Relaxed crystal structures

Mn8CuAl3B8 (P2/m), relaxed in r2SCAN:
{"group": "P2/m", "cell": {"a": 5.941, "b": 5.883, "c": 5.722, "beta": 105.05}, "sites": [["Cu", "1a", 0, 0, 0], ["Al", "1d", 0.5, 0, 0], ["Al", "1b", 0, 0.5, 0], ["Al", "1e", 0.5, 0.5, 0], ["Mn", "4o", 0.3215, 0.2501, 0.2859], ["Mn", "4o", 0.8214, 0.2499, 0.2868], ["B", "2m", 0.1028, 0, 0.4127], ["B", "2m", 0.6045, 0, 0.4164], ["B", "2n", 0.1041, 0.5, 0.416], ["B", "2n", 0.6036, 0.5, 0.4155]]}

Mn2Fe2AlB4 (Immm), relaxed in r2SCAN:
{"group": "Immm", "cell": {"a": 2.949, "b": 18.75, "c": 2.896}, "sites": [["Al", "2a", 0, 0, 0], ["Mn", "4g", 0, 0.4143, 0], ["Fe", "4h", 0, 0.2065, 0.5], ["B", "4g", 0, 0.1212, 0], ["B", "4h", 0, 0.3255, 0.5]]}

CrFeB2 (Pmc21), relaxed in PBEsol:
{"group": "Pmc2_1", "cell": {"a": 2.906, "b": 4.07, "c": 5.417}, "sites": [["Fe", "2a", 0, 0.8657, 0.176], ["Cr", "2b", 0.5, 0.6255, 0.8186], ["B", "2a", 0, 0.3576, 0.0325], ["B", "2b", 0.5, 0.1262, 0.962]]}

Mn2Fe2AlB4 (Immm), relaxed in PBEsol:
{"group": "Immm", "cell": {"a": 2.913, "b": 18.433, "c": 2.853}, "sites": [["Al", "2a", 0, 0, 0], ["Fe", "4g", 0, 0.4127, 0], ["Mn", "4h", 0, 0.206, 0.5], ["B", "4g", 0, 0.1211, 0], ["B", "4h", 0, 0.3244, 0.5]]}

Mn9FeZnAl4B10 (Amm2), relaxed in r2SCAN:
{"group": "Amm2", "cell": {"a": 2.92, "b": 14.818, "c": 11.08}, "sites": [["Zn", "2a", 0, 0, 0.0001], ["Al", "4d", 0, 0.2005, 0.0003], ["Al", "4d", 0, 0.4014, -0.0012], ["Fe", "2b", 0.5, 0, 0.3538], ["Mn", "4e", 0.5, 0.1992, 0.3559], ["Mn", "4e", 0.5, 0.3992, 0.3563], ["Mn", "2b", 0.5, 0, 0.6448], ["Mn", "4e", 0.5, 0.1992, 0.644], ["Mn", "4e", 0.5, 0.3995, 0.6442], ["B", "2a", 0, 0, 0.2075], ["B", "4d", 0, 0.2002, 0.2075], ["B", "4d", 0, 0.4001, 0.2076], ["B", "2a", 0, 0, 0.7923], ["B", "4d", 0, 0.2002, 0.7927], ["B", "4d", 0, 0.4001, 0.7915]]}

Mn9FeZnAl4B10 (Amm2), relaxed in PBEsol:
{"group": "Amm2", "cell": {"a": 2.806, "b": 14.344, "c": 11.024}, "sites": [["Zn", "2a", 0, 0, 0.0003], ["Al", "4d", 0, 0.1981, 0], ["Al", "4d", 0, 0.4003, -0.0007], ["Fe", "2b", 0.5, 0, 0.3521], ["Mn", "4e", 0.5, 0.2019, 0.3547], ["Mn", "4e", 0.5, 0.3987, 0.3517], ["Mn", "2b", 0.5, 0, 0.6462], ["Mn", "4e", 0.5, 0.1997, 0.644], ["Mn", "4e", 0.5, 0.3983, 0.6492], ["B", "2a", 0, 0, 0.2039], ["B", "4d", 0, 0.2006, 0.206], ["B", "4d", 0, 0.4004, 0.2053], ["B", "2a", 0, 0, 0.7957], ["B", "4d", 0, 0.1993, 0.7937], ["B", "4d", 0, 0.3996, 0.7945]]}
